Relaxed structures from a DFT study of interstitial H near the interface of pseudomorphic Al0.25Ga0.75N on GaN(0001)

They can include metastable forms and reference structures, such as a clean host or a free molecule. Learned potentials proposed many of the starting structures, and made any amorphous part.

A periodic cell (Al40Ga280HN320, charge +1), relaxed in HSE06:
641
Lattice="12.7344 11.0283 0 -12.7344 11.0283 0 0 0 25.7721" pbc="T T T"
N -0.003 1.841 0.716
N -4.781 4.595 0.709
N -1.591 4.592 0.716
N 1.588 4.594 0.721
N 4.775 4.592 0.716
N -6.37 7.352 0.666
N -3.188 7.356 0.708
N 0 7.353 0.672
N 3.18 7.355 0.716
N 6.369 7.354 0.665
N -11.142 10.104 0.708
N -7.962 10.106 0.709
N -4.776 10.108 0.71
N -1.597 10.11 0.709
N 1.592 10.112 0.708
N 4.774 10.11 0.709
N 7.96 10.108 0.71
N 11.139 10.105 0.709
N -9.551 12.868 0.672
N -6.366 12.867 0.708
N -3.185 12.867 0.666
N -0.001 12.87 0.71
N 3.182 12.867 0.666
N 6.365 12.869 0.71
N 9.547 12.865 0.664
N -4.777 15.623 0.709
N -1.591 15.622 0.71
N 1.588 15.622 0.71
N 4.775 15.622 0.71
N -3.184 18.382 0.71
N -0.001 18.379 0.666
N 3.182 18.381 0.71
Ga -3.191 3.668 1.325
Ga -0.002 3.676 1.348
Ga 3.182 3.671 1.335
Ga -4.784 6.436 1.33
Ga -1.594 6.439 1.323
Ga 1.586 6.436 1.335
Ga 4.783 6.439 1.323
Ga -9.552 9.187 1.343
Ga -6.368 9.183 1.331
Ga -3.186 9.192 1.343
Ga -0.002 9.192 1.326
Ga 3.183 9.197 1.339
Ga 6.367 9.186 1.331
Ga 9.549 9.189 1.344
Ga -11.139 11.944 1.323
Ga -7.96 11.946 1.326
Ga -4.77 11.949 1.331
Ga 7.96 11.949 1.331
Ga 11.131 11.946 1.325
Ga -1.598 11.952 1.331
Ga 1.595 11.953 1.331
Ga 4.769 11.952 1.331
Ga -6.363 14.702 1.339
Ga -3.183 14.699 1.331
Ga -0.001 14.705 1.345
Ga 3.182 14.7 1.332
Ga 6.363 14.705 1.344
Ga -4.779 17.464 1.331
Ga -1.588 17.463 1.332
Ga 1.586 17.463 1.332
Ga 4.778 17.463 1.332
Ga -0.002 20.21 1.33
N -3.193 3.67 3.284
N -0.001 3.677 3.319
N 3.18 3.675 3.311
N -4.78 6.434 3.29
N -1.598 6.439 3.281
N 1.588 6.432 3.311
N 4.782 6.438 3.282
N -9.551 9.188 3.298
N -6.367 9.186 3.29
N -3.185 9.192 3.298
N -0.002 9.197 3.284
N 3.183 9.199 3.293
N 6.366 9.19 3.29
N 9.547 9.188 3.298
N -11.142 11.939 3.281
N -7.956 11.943 3.284
N -4.773 11.948 3.291
N 7.957 11.948 3.29
N 11.132 11.943 3.284
N -1.595 11.951 3.29
N 1.592 11.951 3.291
N 4.772 11.951 3.29
N -6.361 14.701 3.293
N -3.183 14.702 3.29
N -0.001 14.705 3.299
N 3.181 14.703 3.29
N 6.363 14.704 3.298
N -4.777 17.462 3.29
N -1.591 17.462 3.291
N 1.588 17.462 3.291
N 4.775 17.462 3.29
N -0.003 20.214 3.29
Ga -0.005 1.816 3.901
Ga -4.783 4.596 3.923
Ga -1.614 4.603 3.901
Ga 1.591 4.595 3.931
Ga 4.791 4.602 3.902
Ga -6.371 7.351 3.929
Ga -3.192 7.355 3.923
Ga -0.017 7.365 3.905
Ga 3.197 7.364 3.902
Ga 6.373 7.356 3.927
Ga -11.145 10.101 3.923
Ga -7.957 10.104 3.924
Ga -4.778 10.11 3.925
Ga -1.595 10.116 3.924
Ga 1.589 10.115 3.923
Ga 4.777 10.115 3.924
Ga 7.957 10.11 3.925
Ga 11.139 10.103 3.923
Ga -9.549 12.846 3.905
Ga -6.365 12.863 3.923
Ga -3.184 12.868 3.929
Ga -0.001 12.868 3.926
Ga 3.182 12.869 3.929
Ga 6.365 12.867 3.926
Ga 9.545 12.864 3.926
Ga -4.77 15.624 3.924
Ga -1.592 15.624 3.926
Ga 1.591 15.624 3.927
Ga 4.771 15.624 3.926
Ga -3.183 18.378 3.926
Ga -0.001 18.377 3.929
Ga 3.182 18.376 3.926
N -0.008 1.805 5.859
N -4.785 4.597 5.882
N -1.625 4.606 5.859
N 4.802 4.605 5.861
N -6.37 7.351 5.886
N -3.189 7.354 5.883
N -0.025 7.373 5.862
N 3.205 7.372 5.861
N 6.369 7.354 5.885
N -11.144 10.104 5.883
N -7.958 10.102 5.883
N -4.779 10.11 5.884
N -1.598 10.116 5.883
N 1.59 10.11 5.884
N 4.779 10.116 5.883
N 7.958 10.11 5.884
N 11.139 10.101 5.882
N -9.547 12.835 5.862
N -6.369 12.866 5.884
N -3.186 12.868 5.886
N -0.002 12.867 5.885
N 3.182 12.867 5.886
N 6.367 12.868 5.884
N 9.549 12.866 5.885
N -4.77 15.625 5.883
N -1.591 15.623 5.885
N 1.59 15.623 5.885
N 4.771 15.624 5.884
N -3.184 18.378 5.884
N -0.001 18.378 5.886
N 3.182 18.378 5.884
N 1.589 4.595 5.974
Ga -0.088 3.626 6.426
Ga 3.265 3.628 6.431
Ga 1.59 6.53 6.431
Ga -3.207 3.674 6.518
Ga -4.781 6.433 6.52
Ga -1.604 6.439 6.513
Ga 4.783 6.439 6.514
Ga -9.552 9.185 6.52
Ga -6.367 9.186 6.521
Ga -3.188 9.194 6.52
Ga -0.01 9.21 6.519
Ga 3.19 9.21 6.519
Ga 6.368 9.194 6.52
Ga 9.547 9.185 6.52
Ga -11.145 11.934 6.513
Ga -7.948 11.93 6.519
Ga -4.774 11.946 6.52
Ga 7.954 11.946 6.52
Ga 11.129 11.929 6.518
Ga -1.594 11.953 6.521
Ga 1.59 11.952 6.521
Ga 4.775 11.953 6.521
Ga -6.348 14.702 6.519
Ga -3.179 14.705 6.521
Ga 0 14.705 6.521
Ga 3.18 14.706 6.521
Ga 6.359 14.705 6.52
Ga -4.773 17.461 6.52
Ga -1.592 17.46 6.521
Ga 1.591 17.459 6.521
Ga 4.772 17.46 6.521
Ga -0.002 20.213 6.52
N -0.042 3.652 8.417
N 3.214 3.657 8.421
Ga 1.583 4.591 8.379
N 1.589 6.47 8.421
N -3.185 3.677 8.475
N -4.775 6.433 8.476
N -1.59 6.431 8.472
N 4.769 6.431 8.473
N -9.552 9.191 8.479
N -6.368 9.191 8.477
N -3.184 9.19 8.479
N -0.002 9.188 8.477
N 3.182 9.187 8.479
N 6.365 9.19 8.477
N 9.548 9.19 8.479
N -7.963 11.948 8.477
N -4.778 11.948 8.477
N -1.593 11.947 8.477
N 1.59 11.946 8.477
N 4.774 11.947 8.477
N 7.958 11.947 8.476
N 11.142 11.947 8.475
N -11.144 11.951 8.472
N -6.372 14.705 8.479
N -3.185 14.705 8.477
N -0.001 14.704 8.479
N 3.182 14.704 8.477
N 6.365 14.704 8.479
N -4.779 17.461 8.477
N -1.594 17.462 8.477
N 1.591 17.462 8.477
N 4.774 17.462 8.477
N -0.001 20.22 8.476
Ga -0.001 1.825 9.115
Ga -4.78 4.596 9.115
Ga -1.604 4.602 9.115
Ga 4.779 4.601 9.117
Ga -6.369 7.352 9.113
Ga -3.188 7.353 9.115
Ga -0.011 7.356 9.115
Ga 3.19 7.354 9.117
Ga 6.369 7.354 9.113
Ga -11.145 10.106 9.115
Ga -7.959 10.107 9.115
Ga -4.778 10.11 9.115
Ga -1.594 10.113 9.115
Ga 1.589 10.112 9.116
Ga 4.777 10.113 9.115
Ga 7.957 10.11 9.115
Ga 11.141 10.106 9.115
Ga -9.554 12.857 9.115
Ga -6.367 12.864 9.116
Ga -3.185 12.867 9.113
Ga -0.001 12.866 9.115
Ga 3.182 12.867 9.113
Ga 6.365 12.866 9.115
Ga 9.547 12.865 9.112
Ga -4.773 15.625 9.116
Ga -1.593 15.624 9.115
Ga 1.591 15.624 9.115
Ga 4.771 15.624 9.115
Ga -3.184 18.378 9.115
Ga -0.001 18.379 9.113
Ga 3.182 18.378 9.115
H 1.659 4.633 10.326
N 0 1.842 11.07
N -4.773 4.597 11.071
N -1.589 4.595 11.07
N 4.768 4.594 11.073
N -3.18 7.347 11.071
N 0.005 7.35 11.068
N 3.178 7.347 11.073
N 6.361 7.35 11.066
N -6.367 7.352 11.066
N -11.146 10.117 11.071
N -7.958 10.11 11.071
N -4.779 10.11 11.072
N -1.592 10.111 11.071
N 1.588 10.109 11.072
N 4.778 10.111 11.071
N 7.955 10.11 11.072
N 11.145 10.111 11.071
N -9.551 12.873 11.068
N -6.369 12.864 11.073
N -3.185 12.867 11.066
N -0.001 12.863 11.072
N 3.183 12.866 11.066
N 6.367 12.864 11.071
N 9.551 12.867 11.066
N -4.774 15.626 11.071
N -1.595 15.625 11.072
N 1.593 15.625 11.072
N 4.772 15.625 11.072
N -3.186 18.378 11.072
N -0.001 18.382 11.066
N 3.182 18.379 11.071
N 1.602 4.602 11.328
Ga -3.192 3.673 11.713
Ga -4.778 6.435 11.713
Ga -1.591 6.435 11.72
Ga 4.777 6.435 11.721
Ga -9.552 9.189 11.701
Ga -6.367 9.187 11.712
Ga -3.185 9.19 11.701
Ga -0.005 9.197 11.715
Ga 3.186 9.199 11.703
Ga 6.367 9.188 11.713
Ga 9.549 9.189 11.701
Ga -11.141 11.948 11.72
Ga -7.957 11.941 11.715
Ga -4.773 11.948 11.713
Ga 7.959 11.948 11.712
Ga 11.135 11.943 11.713
Ga -1.595 11.951 11.712
Ga 1.593 11.951 11.712
Ga 4.773 11.951 11.712
Ga -6.359 14.703 11.703
Ga -3.182 14.703 11.712
Ga -0.001 14.705 11.7
Ga 3.182 14.703 11.711
Ga 6.364 14.705 11.7
Ga -4.778 17.463 11.713
Ga -1.591 17.463 11.711
Ga 1.589 17.462 11.711
Ga 4.776 17.463 11.711
Ga 0 20.216 11.712
Ga -0.05 3.648 11.757
Ga 3.242 3.64 11.786
Ga 1.59 6.503 11.785
N -9.552 9.191 13.648
N -3.184 9.19 13.648
N 3.184 9.19 13.649
N 9.55 9.191 13.647
N -6.368 14.706 13.649
N -0.001 14.704 13.647
N 6.367 14.705 13.647
N -3.183 3.643 13.672
N 3.195 3.635 13.718
N -0.008 3.672 13.684
N 4.803 6.45 13.678
N -4.805 6.451 13.671
N -1.56 6.45 13.677
N 1.561 6.464 13.718
N -6.368 9.155 13.671
N -0.002 9.155 13.674
N 6.366 9.155 13.672
N -11.112 11.968 13.677
N -7.991 11.964 13.674
N -4.747 11.965 13.672
N -1.623 11.965 13.671
N 1.621 11.964 13.671
N 4.745 11.965 13.671
N 7.989 11.965 13.671
N 11.114 11.965 13.672
N -3.184 14.67 13.671
N 3.183 14.67 13.671
N -4.807 17.479 13.672
N -1.563 17.48 13.671
N 1.561 17.479 13.671
N 4.805 17.479 13.671
N 0 20.185 13.671
Ga -0.003 1.831 14.311
Ga -4.78 4.595 14.291
Ga -1.6 4.598 14.311
Ga 1.59 4.595 14.316
Ga 4.789 4.598 14.315
Al -6.368 7.352 14.276
Ga -3.186 7.356 14.293
Al -0.008 7.36 14.3
Ga 3.192 7.363 14.315
Al 6.368 7.354 14.279
Ga -11.142 10.106 14.293
Ga -7.961 10.106 14.292
Ga -4.775 10.109 14.291
Ga -1.596 10.111 14.292
Ga 1.593 10.11 14.293
Ga 4.775 10.111 14.292
Ga 7.96 10.109 14.291
Ga 11.14 10.107 14.292
Al -9.549 12.856 14.301
Ga -6.367 12.868 14.294
Al -3.185 12.867 14.276
Ga -0.001 12.869 14.29
Al 3.183 12.867 14.276
Ga 6.367 12.869 14.29
Al 9.55 12.866 14.278
Ga -4.775 15.623 14.292
Ga -1.59 15.623 14.289
Ga 1.589 15.623 14.289
Ga 4.775 15.623 14.289
Ga -3.184 18.382 14.29
Al -0.001 18.38 14.275
Ga 3.183 18.382 14.29
N -4.806 4.578 16.246
N -6.368 7.352 16.17
N -3.185 7.388 16.248
N -0.005 7.354 16.187
N 6.366 7.353 16.173
N -11.113 10.092 16.247
N -7.99 10.091 16.247
N -4.746 10.092 16.246
N -1.623 10.093 16.247
N 1.621 10.091 16.248
N 4.744 10.092 16.247
N 7.988 10.092 16.245
N 11.111 10.092 16.246
N -9.552 12.862 16.187
N -6.369 12.902 16.248
N -3.185 12.867 16.17
N -0.001 12.901 16.245
N 3.183 12.866 16.169
N 6.367 12.902 16.245
N 9.551 12.867 16.172
N -4.806 15.606 16.247
N -1.562 15.606 16.244
N 1.561 15.606 16.244
N 4.805 15.606 16.244
N -3.185 18.416 16.245
N -0.001 18.381 16.169
N 3.183 18.416 16.244
N -0.001 1.871 16.259
N -1.565 4.58 16.259
N 1.561 4.578 16.262
N 4.808 4.58 16.262
N 3.186 7.389 16.262
Al -9.551 9.189 16.848
Al -3.185 9.191 16.848
Al 9.55 9.19 16.846
Al -0.001 14.705 16.845
Ga 3.182 14.697 16.849
Al 6.365 14.705 16.846
Ga -1.585 17.466 16.849
Ga 1.584 17.466 16.849
Ga 4.781 17.465 16.849
Ga -3.188 3.667 16.857
Al -0.003 3.675 16.858
Ga 3.185 3.666 16.863
Ga -4.785 6.438 16.852
Ga -1.59 6.439 16.863
Ga 1.583 6.441 16.863
Ga 4.786 6.44 16.864
Ga -6.368 9.181 16.851
Ga -0.002 9.187 16.858
Al 3.184 9.194 16.854
Ga 6.367 9.183 16.852
Ga -11.137 11.947 16.863
Ga -7.964 11.948 16.858
Ga 11.132 11.949 16.857
Ga -4.768 11.952 16.851
Ga -1.6 11.953 16.851
Ga 1.598 11.953 16.851
Ga 4.767 11.953 16.85
Ga 7.965 11.952 16.851
Al -6.364 14.704 16.854
Ga -3.183 14.696 16.851
Ga -4.783 17.466 16.852
Ga -0.001 20.209 16.851
N -0.002 3.676 18.747
N -9.552 9.19 18.739
N -3.185 9.19 18.739
N 3.182 9.192 18.744
N 9.55 9.19 18.738
N -6.367 14.704 18.744
N -0.001 14.705 18.736
N 6.366 14.705 18.737
N -3.185 3.638 18.811
N 3.183 3.639 18.816
N -4.809 6.452 18.807
N -1.561 6.452 18.816
N 1.558 6.453 18.816
N 4.808 6.453 18.816
N -6.368 9.153 18.807
N -0.001 9.155 18.812
N 6.366 9.153 18.808
N -11.111 11.965 18.815
N -7.991 11.965 18.812
N -4.744 11.966 18.807
N -1.625 11.967 18.806
N 1.623 11.967 18.807
N 4.742 11.967 18.806
N 7.99 11.966 18.807
N 11.108 11.966 18.811
N -3.184 14.667 18.806
N 3.183 14.667 18.805
N -4.809 17.48 18.808
N -1.56 17.48 18.805
N 1.558 17.48 18.805
N 4.807 17.48 18.805
N -0.001 20.181 18.807
Ga -0.002 1.845 19.417
Ga -4.785 4.591 19.413
Ga -1.587 4.591 19.417
Ga 1.584 4.592 19.419
Ga 4.783 4.591 19.418
Al -6.369 7.352 19.41
Ga -3.186 7.361 19.415
Al -0.002 7.354 19.416
Ga 3.183 7.362 19.418
Al 6.368 7.353 19.414
Ga -11.137 10.103 19.415
Ga -7.967 10.104 19.413
Ga -4.77 10.105 19.411
Ga -1.601 10.107 19.413
Ga 1.597 10.108 19.415
Ga 4.769 10.107 19.413
Ga 7.965 10.106 19.411
Ga 11.134 10.104 19.413
Al -9.551 12.865 19.416
Ga -6.367 12.873 19.415
Al -3.184 12.867 19.41
Ga -0.001 12.875 19.41
Al 3.183 12.867 19.409
Ga 6.366 12.875 19.41
Al 9.549 12.866 19.413
Ga -4.781 15.62 19.413
Ga -1.585 15.62 19.41
Ga 1.584 15.62 19.409
Ga 4.781 15.62 19.41
Ga -3.184 18.388 19.411
Al -0.001 18.38 19.409
Ga 3.182 18.387 19.41
N -6.369 7.352 21.299
N -0.001 7.352 21.305
N 6.366 7.353 21.303
N -9.552 12.866 21.305
N -3.185 12.867 21.299
N 3.182 12.867 21.298
N 9.549 12.866 21.302
N -0.001 18.38 21.298
N -0.001 1.875 21.374
N -4.809 4.577 21.37
N -1.561 4.577 21.374
N 1.558 4.577 21.376
N 4.806 4.577 21.375
N -3.185 7.39 21.372
N 3.183 7.39 21.375
N -11.112 10.09 21.372
N -7.992 10.09 21.37
N -4.745 10.091 21.369
N -1.626 10.091 21.37
N 1.623 10.092 21.372
N 4.742 10.091 21.37
N 7.99 10.091 21.368
N 11.109 10.09 21.37
N -6.368 12.903 21.372
N -0.001 12.904 21.368
N 6.366 12.904 21.368
N -4.808 15.605 21.37
N -1.56 15.605 21.367
N 1.558 15.605 21.367
N 4.806 15.605 21.367
N -3.184 18.418 21.368
N 3.182 18.417 21.368
Ga -3.186 3.668 21.973
Al -0.001 3.676 21.977
Ga 3.183 3.667 21.976
Ga -4.785 6.438 21.971
Ga -1.586 6.438 21.975
Ga 1.583 6.438 21.976
Ga 4.782 6.438 21.975
Al -9.552 9.189 21.973
Ga -6.368 9.181 21.971
Al -3.185 9.191 21.973
Ga -0.002 9.183 21.974
Al 3.183 9.191 21.975
Ga 6.367 9.183 21.972
Al 9.549 9.19 21.972
Ga -11.136 11.951 21.975
Ga -7.967 11.951 21.974
Ga -4.768 11.951 21.971
Ga -1.6 11.953 21.971
Ga 1.598 11.954 21.971
Ga 4.766 11.953 21.971
Ga 7.964 11.951 21.971
Ga 11.133 11.951 21.973
Al -6.367 14.704 21.975
Ga -3.184 14.696 21.971
Al -0.001 14.705 21.971
Ga 3.182 14.696 21.97
Al 6.365 14.704 21.972
Ga -4.783 17.466 21.972
Ga -1.585 17.465 21.97
Ga 1.583 17.465 21.97
Ga 4.781 17.465 21.97
Ga -0.002 20.208 21.971
N -3.185 3.637 23.931
N 3.182 3.637 23.934
N -0.001 3.676 23.872
N -4.812 6.453 23.928
N -1.559 6.453 23.933
N 1.556 6.452 23.934
N 4.808 6.453 23.934
N -9.552 9.189 23.866
N -6.368 9.15 23.928
N -3.185 9.191 23.866
N -0.002 9.151 23.931
N 3.183 9.191 23.869
N 6.366 9.151 23.928
N 9.549 9.19 23.866
N -11.11 11.967 23.933
N -7.995 11.967 23.931
N -4.741 11.967 23.928
N -1.627 11.968 23.928
N 1.625 11.969 23.928
N 4.739 11.968 23.928
N 7.991 11.967 23.928
N 11.107 11.967 23.931
N -6.368 14.705 23.869
N -3.184 14.665 23.928
N -0.001 14.705 23.865
N 3.182 14.665 23.927
N 6.365 14.704 23.865
N -4.81 17.481 23.928
N -1.559 17.481 23.927
N 1.556 17.481 23.927
N 4.808 17.481 23.927
N -0.002 20.178 23.928
Ga -0.002 1.843 24.53
Ga -4.783 4.593 24.527
Ga -1.59 4.592 24.53
Ga 1.586 4.593 24.533
Ga 4.779 4.592 24.531
Al -6.37 7.352 24.537
Ga -3.187 7.359 24.526
Al -0.001 7.353 24.54
Ga 3.182 7.358 24.531
Al 6.368 7.353 24.537
Ga -11.14 10.104 24.526
Ga -7.965 10.105 24.527
Ga -4.773 10.107 24.528
Ga -1.599 10.109 24.527
Ga 1.595 10.11 24.527
Ga 4.771 10.109 24.527
Ga 7.962 10.107 24.528
Ga 11.137 10.105 24.527
Al -9.551 12.866 24.54
Ga -6.367 12.87 24.527
Al -3.184 12.867 24.538
Ga -0.001 12.873 24.528
Al 3.182 12.868 24.537
Ga 6.365 12.872 24.528
Al 9.548 12.865 24.536
Ga -4.779 15.621 24.527
Ga -1.588 15.621 24.528
Ga 1.586 15.621 24.528
Ga 4.778 15.621 24.528
Ga -3.184 18.385 24.528
Al -0.001 18.379 24.537
Ga 3.182 18.384 24.528
